Relaxed surfaces of CoAsK (P4/nmm)

Miller indices refer to the conventional cell with roughly a = 4.0 Å, c = 7.5 Å. A slab's termination, or an adsorbate's site, needn't be the most stable one. Unless it was free, the lattice is the bulk crystal's, which may come from another functional.

A (001) slab (4 As, 4 Co and 4 K atoms), relaxed in r2SCAN:
12
Lattice="5.4497 0 0 0 5.5642 0 0 0 21.7081" pbc="T T F"
K 1.362 0 7.86
K 4.087 2.782 7.86
As 4.087 0 9.6
As 1.362 2.782 9.6
Co 0 1.391 10.854
Co 2.725 1.391 10.854
Co 0 4.173 10.854
Co 2.725 4.173 10.854
As 1.362 0 12.108
As 4.087 2.782 12.108
K 4.087 0 13.848
K 1.362 2.782 13.848
